Relaxed crystal structures

Y2GeI2 (P-3m1), relaxed in r2SCAN+rVV10:
{"group": "P-3m1", "cell": {"a": 4.215, "c": 10.591}, "sites": [["Y", "2d", "1/3", "2/3", 0.1465], ["Ge", "1a", 0, 0, 0], ["I", "2d", "2/3", "1/3", 0.3355]]}

Lu2CI2 (P3m1), relaxed in r2SCAN+rVV10:
{"group": "P3m1", "cell": {"a": 3.737, "c": 10.393}, "sites": [["C", "1a", 0, 0, 0], ["Lu", "1b", "1/3", "2/3", 0.1245], ["Lu", "1c", "2/3", "1/3", 0.881], ["I", "1a", 0, 0, 0.3338], ["I", "1b", "1/3", "2/3", 0.6772]]}

Lu2CI2 (P-4m2), relaxed in r2SCAN+rVV10:
{"group": "P-4m2", "cell": {"a": 3.726, "c": 9.595}, "sites": [["C", "1a", 0, 0, 0], ["Lu", "2g", 0, 0.5, 0.1372], ["I", "2g", 0, 0.5, 0.6718]]}
